Relaxed structures from a DFT study of an adlayer of atomic H on Al-terminated γ-TiAl(110)

They can include metastable forms and reference structures, such as a clean host or a free molecule. Learned potentials proposed many of the starting structures, and made any amorphous part.

A slab (Al48H15Ti36), relaxed in rev-vdW-DF2 with the first 48 atoms held:
99
Lattice="12.1905 0 0 -4.0635 11.2331 0 0 0 22.5" pbc="T T F"
Al 0 1.404 6
Al 4.064 1.404 6
Al 8.127 1.404 6
Al 0 4.212 6
Al 4.064 4.212 6
Al 8.127 4.212 6
Al 0 7.021 6
Al 4.064 7.021 6
Al 8.127 7.021 6
Al 0 9.829 6
Al 4.064 9.829 6
Al 8.127 9.829 6
Ti 2.032 0 7.404
Ti 6.095 0 7.404
Ti 10.159 0 7.404
Ti 2.032 2.808 7.404
Ti 6.095 2.808 7.404
Ti 10.159 2.808 7.404
Ti -2.032 5.617 7.404
Ti 2.032 5.617 7.404
Ti 6.095 5.617 7.404
Ti -2.032 8.425 7.404
Ti 2.032 8.425 7.404
Ti 6.095 8.425 7.404
Al 0 1.404 8.808
Al 4.064 1.404 8.808
Al 8.127 1.404 8.808
Al 0 4.212 8.808
Al 4.064 4.212 8.808
Al 8.127 4.212 8.808
Al 0 7.021 8.808
Al 4.064 7.021 8.808
Al 8.127 7.021 8.808
Al 0 9.829 8.808
Al 4.064 9.829 8.808
Al 8.127 9.829 8.808
Ti 2.032 0 10.212
Ti 6.095 0 10.212
Ti 10.159 0 10.212
Ti 2.032 2.808 10.212
Ti 6.095 2.808 10.212
Ti 10.159 2.808 10.212
Ti -2.032 5.617 10.212
Ti 2.032 5.617 10.212
Ti 6.095 5.617 10.212
Ti -2.032 8.425 10.212
Ti 2.032 8.425 10.212
Ti 6.095 8.425 10.212
Al 0.033 1.405 11.595
Al 4.028 1.389 11.594
Al 0.028 4.236 11.6
Al 4.05 4.211 11.584
Al 8.111 4.189 11.631
Al 0.02 7.021 11.625
Al 4.072 7.04 11.585
Al 8.095 7.002 11.619
Al -0.008 9.801 11.602
Al 8.124 9.804 11.601
Al 4.072 9.883 11.61
Al 8.128 1.417 11.655
Ti 10.144 5.587 13.036
Ti -2.048 8.371 13.047
Ti 5.957 0.014 13.08
Ti 10.323 0.039 13.092
Ti 2.028 2.81 13.057
Ti 5.931 2.779 13.081
Ti 10.315 2.813 13.085
Ti 5.986 5.609 13.072
Ti 2.154 5.665 13.065
Ti 6.01 8.445 13.072
Ti 2.166 8.46 13.059
Ti -2.039 11.188 13.053
Al 8.123 1.445 14.287
Al 8.097 4.15 14.292
H 2.121 4.229 14.334
Al 4.027 4.211 14.345
Al 0.074 4.297 14.316
H -2.192 6.973 14.33
Al 0.025 7.022 14.291
H 5.861 7.03 14.341
Al 8.076 6.967 14.315
Al -0.036 9.739 14.312
Al 8.111 9.748 14.329
H -2.174 9.787 14.339
Al 4.055 9.982 14.307
H 2.026 1.382 14.35
H 5.789 1.394 14.384
H 10.461 1.429 14.394
H 5.93 4.198 14.361
H 10.377 4.222 14.364
H 2.209 7.065 14.355
H 1.872 9.836 14.362
H 5.986 9.857 14.359
Al 0.081 1.403 14.748
Al 3.978 1.374 14.737
Al 4.048 7.066 14.748
H 0.171 1.409 16.347
H 3.907 1.376 16.338
H 4.071 7.07 16.351

A slab (Al48H15Ti36), relaxed in rev-vdW-DF2 with the first 48 atoms held:
99
Lattice="12.1905 0 0 -4.0635 11.2331 0 0 0 22.5" pbc="T T F"
Al 0 1.404 6
Al 4.064 1.404 6
Al 8.127 1.404 6
Al 0 4.212 6
Al 4.064 4.212 6
Al 8.127 4.212 6
Al 0 7.021 6
Al 4.064 7.021 6
Al 8.127 7.021 6
Al 0 9.829 6
Al 4.064 9.829 6
Al 8.127 9.829 6
Ti 2.032 0 7.404
Ti 6.095 0 7.404
Ti 10.159 0 7.404
Ti 2.032 2.808 7.404
Ti 6.095 2.808 7.404
Ti 10.159 2.808 7.404
Ti -2.032 5.617 7.404
Ti 2.032 5.617 7.404
Ti 6.095 5.617 7.404
Ti -2.032 8.425 7.404
Ti 2.032 8.425 7.404
Ti 6.095 8.425 7.404
Al 0 1.404 8.808
Al 4.064 1.404 8.808
Al 8.127 1.404 8.808
Al 0 4.212 8.808
Al 4.064 4.212 8.808
Al 8.127 4.212 8.808
Al 0 7.021 8.808
Al 4.064 7.021 8.808
Al 8.127 7.021 8.808
Al 0 9.829 8.808
Al 4.064 9.829 8.808
Al 8.127 9.829 8.808
Ti 2.032 0 10.212
Ti 6.095 0 10.212
Ti 10.159 0 10.212
Ti 2.032 2.808 10.212
Ti 6.095 2.808 10.212
Ti 10.159 2.808 10.212
Ti -2.032 5.617 10.212
Ti 2.032 5.617 10.212
Ti 6.095 5.617 10.212
Ti -2.032 8.425 10.212
Ti 2.032 8.425 10.212
Ti 6.095 8.425 10.212
Al 0.031 1.391 11.595
Al 4.032 1.417 11.595
Al 0.015 4.206 11.584
Al 4.04 4.241 11.598
Al 8.134 4.189 11.634
Al 0.003 7.021 11.588
Al 4.043 7.041 11.621
Al 8.143 7 11.626
Al -0.013 9.835 11.584
Al 8.148 9.8 11.598
Al 4.056 9.854 11.633
Al 8.127 1.405 11.656
Ti 5.947 0.046 13.084
Ti 2.036 2.817 13.055
Ti 5.949 2.821 13.086
Ti 10.307 2.765 13.083
Ti -1.925 5.585 13.055
Ti 6.092 5.612 13.055
Ti 1.955 5.662 13.069
Ti -1.94 8.38 13.061
Ti 6.101 8.428 13.052
Ti 1.943 8.463 13.064
Ti -2.038 11.221 13.054
Ti 6.24 11.224 13.084
Al 8.126 1.409 14.29
Al 0.03 4.2 14.328
H 1.938 4.229 14.342
Al 8.145 4.153 14.294
Al 3.984 4.301 14.32
H 5.926 7.025 14.333
Al 8.154 6.962 14.302
H 1.793 7.061 14.345
Al 4.013 7.083 14.318
Al 8.189 9.732 14.317
H -1.982 9.808 14.341
Al -0.046 9.84 14.327
Al 4.044 9.904 14.295
H 2.025 1.402 14.357
H 5.787 1.433 14.386
H 10.456 1.376 14.386
H 5.852 4.229 14.367
H 10.298 4.188 14.36
H -1.892 6.982 14.352
H 6.284 9.815 14.365
H 1.847 9.859 14.365
Al 0.079 1.374 14.735
Al 3.974 1.43 14.738
Al -0.024 7.02 14.726
H 0.151 1.379 16.335
H 3.908 1.43 16.339
H -0.013 7.02 16.331

A slab (Al48H15Ti36), relaxed in rev-vdW-DF2 with the first 48 atoms held:
99
Lattice="12.1905 0 0 -4.0635 11.2331 0 0 0 22.5" pbc="T T F"
Al 0 1.404 6
Al 4.064 1.404 6
Al 8.127 1.404 6
Al 0 4.212 6
Al 4.064 4.212 6
Al 8.127 4.212 6
Al 0 7.021 6
Al 4.064 7.021 6
Al 8.127 7.021 6
Al 0 9.829 6
Al 4.064 9.829 6
Al 8.127 9.829 6
Ti 2.032 0 7.404
Ti 6.095 0 7.404
Ti 10.159 0 7.404
Ti 2.032 2.808 7.404
Ti 6.095 2.808 7.404
Ti 10.159 2.808 7.404
Ti -2.032 5.617 7.404
Ti 2.032 5.617 7.404
Ti 6.095 5.617 7.404
Ti -2.032 8.425 7.404
Ti 2.032 8.425 7.404
Ti 6.095 8.425 7.404
Al 0 1.404 8.808
Al 4.064 1.404 8.808
Al 8.127 1.404 8.808
Al 0 4.212 8.808
Al 4.064 4.212 8.808
Al 8.127 4.212 8.808
Al 0 7.021 8.808
Al 4.064 7.021 8.808
Al 8.127 7.021 8.808
Al 0 9.829 8.808
Al 4.064 9.829 8.808
Al 8.127 9.829 8.808
Ti 2.032 0 10.212
Ti 6.095 0 10.212
Ti 10.159 0 10.212
Ti 2.032 2.808 10.212
Ti 6.095 2.808 10.212
Ti 10.159 2.808 10.212
Ti -2.032 5.617 10.212
Ti 2.032 5.617 10.212
Ti 6.095 5.617 10.212
Ti -2.032 8.425 10.212
Ti 2.032 8.425 10.212
Ti 6.095 8.425 10.212
Al 0.015 1.388 11.59
Al 4.035 1.415 11.604
Al 8.139 1.405 11.636
Al 0.012 4.224 11.596
Al 4.049 4.199 11.6
Al 8.126 4.214 11.622
Al 0.028 7.014 11.601
Al 4.048 7.034 11.591
Al 8.114 7.017 11.638
Al 0 9.831 11.593
Al 8.138 9.789 11.616
Al 4.051 9.867 11.617
Ti 6.091 2.814 13.05
Ti -2.002 5.614 13.041
Ti 5.965 0.023 13.069
Ti 1.938 2.794 13.062
Ti 10.281 2.794 13.064
Ti 2.126 5.635 13.058
Ti 5.983 5.622 13.075
Ti -1.903 8.408 13.063
Ti 5.953 8.423 13.077
Ti 2.032 8.462 13.074
Ti -2.038 11.197 13.073
Ti 6.235 11.228 13.073
H 1.871 1.376 14.346
Al 3.998 1.444 14.322
Al 8.132 1.412 14.292
H 1.936 4.218 14.325
Al 3.998 4.167 14.327
H 5.867 4.21 14.347
Al 8.126 4.216 14.305
H 10.156 4.206 14.336
Al 0.014 4.257 14.325
H -1.861 7.007 14.341
Al 0.048 6.984 14.323
Al 8.125 7.009 14.293
Al 8.136 9.706 14.306
Al 4.049 9.95 14.306
H 5.878 1.424 14.35
H 10.381 1.398 14.365
H 2.149 7.048 14.35
H 5.835 7.022 14.368
H -1.875 9.805 14.369
H 6.099 9.827 14.367
H 1.873 9.854 14.371
Al 0.024 1.366 14.747
Al 4.014 7.056 14.749
Al -0.003 9.83 14.742
H 0.052 1.388 16.349
H -0.001 9.832 16.345
H 3.998 7.037 16.351

A slab (Al48H18Ti36), relaxed in rev-vdW-DF2 with the first 48 atoms held:
102
Lattice="12.1905 0 0 -4.0635 11.2331 0 0 0 22.5" pbc="T T F"
Al 0 1.404 6
Al 4.064 1.404 6
Al 8.127 1.404 6
Al 0 4.212 6
Al 4.064 4.212 6
Al 8.127 4.212 6
Al 0 7.021 6
Al 4.064 7.021 6
Al 8.127 7.021 6
Al 0 9.829 6
Al 4.064 9.829 6
Al 8.127 9.829 6
Ti 2.032 0 7.404
Ti 6.095 0 7.404
Ti 10.159 0 7.404
Ti 2.032 2.808 7.404
Ti 6.095 2.808 7.404
Ti 10.159 2.808 7.404
Ti -2.032 5.617 7.404
Ti 2.032 5.617 7.404
Ti 6.095 5.617 7.404
Ti -2.032 8.425 7.404
Ti 2.032 8.425 7.404
Ti 6.095 8.425 7.404
Al 0 1.404 8.808
Al 4.064 1.404 8.808
Al 8.127 1.404 8.808
Al 0 4.212 8.808
Al 4.064 4.212 8.808
Al 8.127 4.212 8.808
Al 0 7.021 8.808
Al 4.064 7.021 8.808
Al 8.127 7.021 8.808
Al 0 9.829 8.808
Al 4.064 9.829 8.808
Al 8.127 9.829 8.808
Ti 2.032 0 10.212
Ti 6.095 0 10.212
Ti 10.159 0 10.212
Ti 2.032 2.808 10.212
Ti 6.095 2.808 10.212
Ti 10.159 2.808 10.212
Ti -2.032 5.617 10.212
Ti 2.032 5.617 10.212
Ti 6.095 5.617 10.212
Ti -2.032 8.425 10.212
Ti 2.032 8.425 10.212
Ti 6.095 8.425 10.212
Al -0.002 1.404 11.593
Al 4.061 1.404 11.593
Al 8.124 1.404 11.593
Al -0.001 4.212 11.632
Al 4.062 4.213 11.63
Al 8.125 4.212 11.631
Al -0.002 7.02 11.593
Al 4.061 7.021 11.593
Al 8.124 7.021 11.593
Al -0.001 9.829 11.63
Al 4.061 9.829 11.631
Al 8.126 9.829 11.632
Ti 2.044 0 13.056
Ti 6.102 0 13.056
Ti 10.166 0.001 13.057
Ti 2.047 2.808 13.056
Ti 6.105 2.808 13.056
Ti 10.169 2.807 13.056
Ti -2.025 5.616 13.057
Ti 2.043 5.616 13.056
Ti 6.102 5.618 13.056
Ti -2.016 8.424 13.056
Ti 2.042 8.424 13.056
Ti 6.105 8.425 13.056
Al -0.036 1.404 14.277
Al 4.027 1.404 14.281
Al 8.089 1.405 14.279
Al -0.036 7.018 14.28
Al 4.026 7.022 14.28
Al 8.09 7.022 14.278
H 1.847 1.404 14.355
H 5.909 1.404 14.355
H 9.97 1.404 14.356
H 1.956 4.212 14.371
H 6.016 4.213 14.371
H 10.078 4.212 14.372
H -2.218 7.02 14.356
H 1.846 7.02 14.355
H 5.908 7.021 14.356
H -2.107 9.828 14.37
H 1.952 9.829 14.371
H 6.015 9.829 14.372
Al -0.032 4.211 14.64
Al 4.031 4.213 14.643
Al 8.095 4.213 14.642
Al -0.032 9.828 14.644
Al 4.031 9.829 14.642
Al 8.096 9.829 14.639
H 0.019 4.211 16.242
H 4.08 4.213 16.246
H 8.139 4.213 16.244
H 0.017 9.828 16.246
H 4.074 9.829 16.244
H 8.147 9.829 16.242

A slab (Al48H18Ti36), relaxed in rev-vdW-DF2 with the first 48 atoms held:
102
Lattice="12.1905 0 0 -4.0635 11.2331 0 0 0 22.5" pbc="T T F"
Al 0 1.404 6
Al 4.064 1.404 6
Al 8.127 1.404 6
Al 0 4.212 6
Al 4.064 4.212 6
Al 8.127 4.212 6
Al 0 7.021 6
Al 4.064 7.021 6
Al 8.127 7.021 6
Al 0 9.829 6
Al 4.064 9.829 6
Al 8.127 9.829 6
Ti 2.032 0 7.404
Ti 6.095 0 7.404
Ti 10.159 0 7.404
Ti 2.032 2.808 7.404
Ti 6.095 2.808 7.404
Ti 10.159 2.808 7.404
Ti -2.032 5.617 7.404
Ti 2.032 5.617 7.404
Ti 6.095 5.617 7.404
Ti -2.032 8.425 7.404
Ti 2.032 8.425 7.404
Ti 6.095 8.425 7.404
Al 0 1.404 8.808
Al 4.064 1.404 8.808
Al 8.127 1.404 8.808
Al 0 4.212 8.808
Al 4.064 4.212 8.808
Al 8.127 4.212 8.808
Al 0 7.021 8.808
Al 4.064 7.021 8.808
Al 8.127 7.021 8.808
Al 0 9.829 8.808
Al 4.064 9.829 8.808
Al 8.127 9.829 8.808
Ti 2.032 0 10.212
Ti 6.095 0 10.212
Ti 10.159 0 10.212
Ti 2.032 2.808 10.212
Ti 6.095 2.808 10.212
Ti 10.159 2.808 10.212
Ti -2.032 5.617 10.212
Ti 2.032 5.617 10.212
Ti 6.095 5.617 10.212
Ti -2.032 8.425 10.212
Ti 2.032 8.425 10.212
Ti 6.095 8.425 10.212
Al 0.026 1.45 11.618
Al 4.046 1.401 11.585
Al 8.125 1.365 11.617
Al 0.002 4.234 11.632
Al 4.091 4.219 11.595
Al 8.094 4.183 11.594
Al -0.003 6.982 11.618
Al 8.11 7.017 11.585
Al 4.09 7.066 11.619
Al -0.034 9.8 11.594
Al 4.065 9.85 11.632
Al 8.155 9.835 11.594
Ti 2.013 0.016 13.041
Ti 6.085 2.761 13.028
Ti 6.078 5.631 13.04
Ti -2.044 8.379 13.027
Ti 10.366 0.03 13.087
Ti 10.084 2.794 13.066
Ti 2.121 2.868 13.067
Ti 2.237 5.647 13.09
Ti 9.976 5.562 13.065
Ti 1.952 8.412 13.067
Ti 6.187 8.483 13.066
Ti 1.85 11.18 13.066
Al 8.106 1.294 14.277
H 2.018 1.43 14.331
Al 4.034 1.405 14.33
H 5.969 1.373 14.339
H 6.087 4.191 14.322
Al 0.016 4.27 14.257
Al -0.025 6.911 14.279
H -2.143 6.99 14.338
H 6.097 7.045 14.333
Al 8.103 7.021 14.329
H -2.042 9.809 14.321
Al 4.083 9.887 14.256
H 10.42 1.438 14.372
H 2.317 4.246 14.38
H 9.888 4.171 14.377
H 2.305 7.057 14.372
H 1.754 9.789 14.377
H 6.383 9.862 14.377
Al 0.072 1.528 14.68
Al 8.057 4.149 14.725
Al 4.133 4.193 14.722
Al 4.141 7.144 14.679
Al -0.075 9.767 14.727
Al 8.197 9.81 14.724
H 0.118 1.532 16.278
H 4.249 4.131 16.313
H 7.955 4.17 16.32
H 4.188 7.148 16.277
H -0.173 9.786 16.322
H 8.306 9.751 16.316

A slab (Al48H18Ti36), relaxed in rev-vdW-DF2 with the first 48 atoms held:
102
Lattice="12.1905 0 0 -4.0635 11.2331 0 0 0 22.5" pbc="T T F"
Al 0 1.404 6
Al 4.064 1.404 6
Al 8.127 1.404 6
Al 0 4.212 6
Al 4.064 4.212 6
Al 8.127 4.212 6
Al 0 7.021 6
Al 4.064 7.021 6
Al 8.127 7.021 6
Al 0 9.829 6
Al 4.064 9.829 6
Al 8.127 9.829 6
Ti 2.032 0 7.404
Ti 6.095 0 7.404
Ti 10.159 0 7.404
Ti 2.032 2.808 7.404
Ti 6.095 2.808 7.404
Ti 10.159 2.808 7.404
Ti -2.032 5.617 7.404
Ti 2.032 5.617 7.404
Ti 6.095 5.617 7.404
Ti -2.032 8.425 7.404
Ti 2.032 8.425 7.404
Ti 6.095 8.425 7.404
Al 0 1.404 8.808
Al 4.064 1.404 8.808
Al 8.127 1.404 8.808
Al 0 4.212 8.808
Al 4.064 4.212 8.808
Al 8.127 4.212 8.808
Al 0 7.021 8.808
Al 4.064 7.021 8.808
Al 8.127 7.021 8.808
Al 0 9.829 8.808
Al 4.064 9.829 8.808
Al 8.127 9.829 8.808
Ti 2.032 0 10.212
Ti 6.095 0 10.212
Ti 10.159 0 10.212
Ti 2.032 2.808 10.212
Ti 6.095 2.808 10.212
Ti 10.159 2.808 10.212
Ti -2.032 5.617 10.212
Ti 2.032 5.617 10.212
Ti 6.095 5.617 10.212
Ti -2.032 8.425 10.212
Ti 2.032 8.425 10.212
Ti 6.095 8.425 10.212
Al 0.038 1.429 11.591
Al 4.023 1.414 11.586
Al 8.131 1.389 11.646
Al 0.008 4.244 11.626
Al 4.076 4.212 11.597
Al 8.105 4.181 11.645
Al 0.024 6.995 11.628
Al 4.076 7.036 11.571
Al 8.093 7.022 11.606
Al -0.012 9.793 11.575
Al 8.138 9.801 11.585
Al 4.056 9.896 11.59
Ti 5.877 0.012 12.991
Ti 10.379 0.027 13.01
Ti -2.004 8.37 12.955
Ti 5.939 8.492 12.975
Ti 2.045 2.83 13.062
Ti 6.008 2.768 13.095
Ti 10.262 2.809 13.109
Ti 6.079 5.635 13.083
Ti 10.027 5.609 13.101
Ti 2.209 5.661 13.077
Ti 2.152 8.467 13.063
Ti -2.035 11.18 13.055
Al 8.12 1.419 14.288
Al 4.069 4.202 14.34
Al 0.034 4.321 14.301
Al 0.02 6.994 14.278
H -2.296 7.052 14.348
H 6.018 7.098 14.333
H -2.131 9.745 14.324
Al -0.013 9.721 14.307
Al 8.133 9.785 14.349
H 2.113 9.888 14.341
Al 4.072 9.947 14.299
H 6.126 9.861 14.335
H 2.023 1.393 14.353
H 5.864 1.354 14.377
H 10.386 1.393 14.398
H 2.067 4.236 14.356
H 6.045 4.204 14.374
H 9.874 4.196 14.386
H 2.292 7.066 14.363
Al 8.047 7.058 14.368
Al 0.05 1.447 14.749
Al 4.014 1.376 14.73
Al 8.042 4.161 14.724
Al 4.108 7.058 14.744
H 8.134 0.067 15.461
H 8.042 8.43 15.54
H 3.938 1.342 16.329
H 0.139 1.391 16.344
H 8.019 4.209 16.324
H 4.171 7.104 16.342

A slab (Al48H18Ti36), relaxed in rev-vdW-DF2 with the first 48 atoms held:
102
Lattice="12.1905 0 0 -4.0635 11.2331 0 0 0 22.5" pbc="T T F"
Al 0 1.404 6
Al 4.064 1.404 6
Al 8.127 1.404 6
Al 0 4.212 6
Al 4.064 4.212 6
Al 8.127 4.212 6
Al 0 7.021 6
Al 4.064 7.021 6
Al 8.127 7.021 6
Al 0 9.829 6
Al 4.064 9.829 6
Al 8.127 9.829 6
Ti 2.032 0 7.404
Ti 6.095 0 7.404
Ti 10.159 0 7.404
Ti 2.032 2.808 7.404
Ti 6.095 2.808 7.404
Ti 10.159 2.808 7.404
Ti -2.032 5.617 7.404
Ti 2.032 5.617 7.404
Ti 6.095 5.617 7.404
Ti -2.032 8.425 7.404
Ti 2.032 8.425 7.404
Ti 6.095 8.425 7.404
Al 0 1.404 8.808
Al 4.064 1.404 8.808
Al 8.127 1.404 8.808
Al 0 4.212 8.808
Al 4.064 4.212 8.808
Al 8.127 4.212 8.808
Al 0 7.021 8.808
Al 4.064 7.021 8.808
Al 8.127 7.021 8.808
Al 0 9.829 8.808
Al 4.064 9.829 8.808
Al 8.127 9.829 8.808
Ti 2.032 0 10.212
Ti 6.095 0 10.212
Ti 10.159 0 10.212
Ti 2.032 2.808 10.212
Ti 6.095 2.808 10.212
Ti 10.159 2.808 10.212
Ti -2.032 5.617 10.212
Ti 2.032 5.617 10.212
Ti 6.095 5.617 10.212
Ti -2.032 8.425 10.212
Ti 2.032 8.425 10.212
Ti 6.095 8.425 10.212
Al -0.046 1.37 11.577
Al 4.061 1.421 11.643
Al 8.171 1.403 11.568
Al -0.02 4.227 11.576
Al 4.057 4.164 11.613
Al 8.16 4.27 11.605
Al 0.036 7.037 11.605
Al 4.03 6.984 11.607
Al 8.123 7.037 11.633
Al 4.061 9.816 11.59
Al 8.105 9.782 11.616
Al 0.028 9.877 11.622
Ti 1.817 2.755 12.979
Ti 6.294 2.838 12.964
Ti 10.168 2.838 13.034
Ti 6.258 0.031 13.061
Ti 2.007 5.559 13.056
Ti 6.013 5.588 13.083
Ti -1.941 5.678 13.069
Ti -1.866 8.445 13.081
Ti 2.071 8.446 13.073
Ti 5.878 8.376 13.111
Ti -2.177 11.223 13.069
Ti 6.087 11.169 13.054
Al 4.082 1.367 14.29
Al 8.192 1.433 14.331
H 10.193 1.397 14.305
H 6.289 1.476 14.323
H 2.004 4.123 14.329
Al 4.043 4.109 14.294
Al -0.014 4.213 14.325
H 10.166 4.246 14.337
Al 8.116 7.053 14.257
Al 8.09 9.701 14.294
Al 0.039 9.942 14.314
H 1.765 1.403 14.355
H 6.254 4.176 14.353
H -1.764 7.05 14.386
H 2.03 6.998 14.354
H 5.8 6.966 14.402
H -2.065 9.834 14.382
H 2.176 9.849 14.364
H 5.881 9.803 14.373
Al -0.07 1.367 14.709
Al 8.173 4.292 14.654
Al 0.065 7.033 14.739
Al 3.988 6.924 14.754
Al 4.046 9.863 14.75
H 4.056 2.716 15.443
H -0.127 1.395 16.308
H 8.19 4.198 16.256
H 3.882 6.886 16.345
H 0.145 7.045 16.335
H 4.04 9.914 16.347

A slab (Al48H24Ti36), relaxed in rev-vdW-DF2 with the first 48 atoms held:
108
Lattice="12.1905 0 0 -4.0635 11.2331 0 0 0 22.5" pbc="T T F"
Al 0 1.404 6
Al 4.064 1.404 6
Al 8.127 1.404 6
Al 0 4.212 6
Al 4.064 4.212 6
Al 8.127 4.212 6
Al 0 7.021 6
Al 4.064 7.021 6
Al 8.127 7.021 6
Al 0 9.829 6
Al 4.064 9.829 6
Al 8.127 9.829 6
Ti 2.032 0 7.404
Ti 6.095 0 7.404
Ti 10.159 0 7.404
Ti 2.032 2.808 7.404
Ti 6.095 2.808 7.404
Ti 10.159 2.808 7.404
Ti -2.032 5.617 7.404
Ti 2.032 5.617 7.404
Ti 6.095 5.617 7.404
Ti -2.032 8.425 7.404
Ti 2.032 8.425 7.404
Ti 6.095 8.425 7.404
Al 0 1.404 8.808
Al 4.064 1.404 8.808
Al 8.127 1.404 8.808
Al 0 4.212 8.808
Al 4.064 4.212 8.808
Al 8.127 4.212 8.808
Al 0 7.021 8.808
Al 4.064 7.021 8.808
Al 8.127 7.021 8.808
Al 0 9.829 8.808
Al 4.064 9.829 8.808
Al 8.127 9.829 8.808
Ti 2.032 0 10.212
Ti 6.095 0 10.212
Ti 10.159 0 10.212
Ti 2.032 2.808 10.212
Ti 6.095 2.808 10.212
Ti 10.159 2.808 10.212
Ti -2.032 5.617 10.212
Ti 2.032 5.617 10.212
Ti 6.095 5.617 10.212
Ti -2.032 8.425 10.212
Ti 2.032 8.425 10.212
Ti 6.095 8.425 10.212
Al 4.066 1.426 11.544
Al 8.113 1.345 11.587
Al 0.009 1.432 11.577
Al -0.02 4.203 11.601
Al 8.123 4.231 11.574
Al -0.015 6.986 11.596
Al 8.162 7.042 11.615
Al -0.031 9.841 11.561
Al 4.048 9.802 11.634
Al 8.178 9.824 11.623
Al 4.098 4.287 11.668
Al 4.045 7.05 11.762
Ti 2.113 2.833 12.897
Ti 5.919 0.024 13.015
Ti 10.303 0.041 13.03
Ti 2.041 0.058 13.044
Ti 6.182 2.799 12.982
Ti 9.991 2.781 12.959
Ti 6.178 5.631 13.127
Ti 10.127 5.564 13.09
Ti -1.881 8.428 13.113
Ti 6.143 8.509 13.139
Ti 1.976 5.585 13.159
Ti 1.838 8.48 13.169
H -0.124 8.449 14.081
Al 4.051 1.527 14.222
Al 4.015 9.923 14.212
Al 8.111 1.317 14.283
Al 0.05 1.434 14.33
H 6.093 1.438 14.3
H 10.332 1.444 14.312
H 2.003 1.503 14.282
Al -0.048 4.092 14.312
H 1.824 4.058 14.285
H 6.392 4.129 14.293
H 10.055 4.114 14.339
H 1.549 7 14.318
H 6.487 7.076 14.32
Al 8.249 7.054 14.327
H 6.54 9.939 14.32
H 1.594 9.968 14.345
H -1.907 6.968 14.371
H -1.96 9.901 14.361
Al 4.056 4.198 14.568
Al 4.051 7.074 14.644
Al 8.169 4.17 14.729
H 2.916 5.642 14.715
H 5.202 5.636 14.669
H 2.889 8.548 14.721
H 5.145 8.591 14.709
Al 8.273 9.842 14.732
Al -0.108 10.147 14.84
Al -0.101 6.719 14.875
H -0.019 2.764 15.515
H 4.104 4.04 16.164
H 4.075 7.101 16.237
H 8.167 4.099 16.327
H 8.305 9.915 16.33
H -0.137 7.073 16.418
H -0.139 9.869 16.4

A slab (Al48H24Ti36), relaxed in rev-vdW-DF2 with the first 48 atoms held:
108
Lattice="12.1905 0 0 -4.0635 11.2331 0 0 0 22.5" pbc="T T F"
Al 0 1.404 6
Al 4.064 1.404 6
Al 8.127 1.404 6
Al 0 4.212 6
Al 4.064 4.212 6
Al 8.127 4.212 6
Al 0 7.021 6
Al 4.064 7.021 6
Al 8.127 7.021 6
Al 0 9.829 6
Al 4.064 9.829 6
Al 8.127 9.829 6
Ti 2.032 0 7.404
Ti 6.095 0 7.404
Ti 10.159 0 7.404
Ti 2.032 2.808 7.404
Ti 6.095 2.808 7.404
Ti 10.159 2.808 7.404
Ti -2.032 5.617 7.404
Ti 2.032 5.617 7.404
Ti 6.095 5.617 7.404
Ti -2.032 8.425 7.404
Ti 2.032 8.425 7.404
Ti 6.095 8.425 7.404
Al 0 1.404 8.808
Al 4.064 1.404 8.808
Al 8.127 1.404 8.808
Al 0 4.212 8.808
Al 4.064 4.212 8.808
Al 8.127 4.212 8.808
Al 0 7.021 8.808
Al 4.064 7.021 8.808
Al 8.127 7.021 8.808
Al 0 9.829 8.808
Al 4.064 9.829 8.808
Al 8.127 9.829 8.808
Ti 2.032 0 10.212
Ti 6.095 0 10.212
Ti 10.159 0 10.212
Ti 2.032 2.808 10.212
Ti 6.095 2.808 10.212
Ti 10.159 2.808 10.212
Ti -2.032 5.617 10.212
Ti 2.032 5.617 10.212
Ti 6.095 5.617 10.212
Ti -2.032 8.425 10.212
Ti 2.032 8.425 10.212
Ti 6.095 8.425 10.212
Al -0.001 1.402 11.553
Al 4.04 1.447 11.562
Al 8.146 1.352 11.607
Al -0.028 4.229 11.58
Al 8.151 4.216 11.59
Al -0.008 7.011 11.582
Al 8.159 7.029 11.606
Al 4.05 9.808 11.638
Al 8.175 9.799 11.614
Al -0.028 9.862 11.556
Al 4.069 4.248 11.712
Al 4.04 7.038 11.753
Ti 1.993 0.037 13.041
Ti 10.372 0.001 13.039
Ti 5.92 0.062 13.022
Ti 1.886 2.801 12.977
Ti 6.242 2.8 13.004
Ti 10.15 2.76 13.034
Ti 1.959 5.611 13.13
Ti 6.162 5.602 13.129
Ti 10.15 5.608 13.061
Ti -1.867 8.439 13.086
Ti 6.124 8.488 13.121
Ti 1.848 8.514 13.156
H -0.117 8.478 14.068
Al 4.015 1.564 14.182
Al 4.032 9.929 14.217
Al 8.155 1.315 14.298
H 1.889 1.449 14.308
H 6.207 1.445 14.327
H 10.389 1.387 14.336
Al -0.066 4.14 14.308
H 1.773 4.116 14.29
H 6.436 4.129 14.319
H 10.084 4.168 14.311
H -1.908 6.994 14.349
H 1.559 7.029 14.289
Al 8.25 7.049 14.31
H 6.485 7.054 14.29
H 6.537 9.901 14.323
H 1.584 9.997 14.342
H -1.973 9.894 14.356
Al 4.04 4.192 14.524
Al 4.043 7.066 14.646
Al 0.03 1.426 14.71
Al 8.208 4.183 14.733
H 2.904 5.644 14.685
H 5.202 5.628 14.678
H 2.893 8.567 14.713
H 5.143 8.569 14.701
Al 8.272 9.787 14.707
Al -0.097 6.767 14.849
Al -0.119 10.186 14.839
H 4.052 4.015 16.119
H 4.044 7.095 16.238
H 0.039 1.532 16.305
H 8.242 4.139 16.329
H 8.329 9.779 16.304
H -0.129 7.107 16.396
H -0.149 9.883 16.394
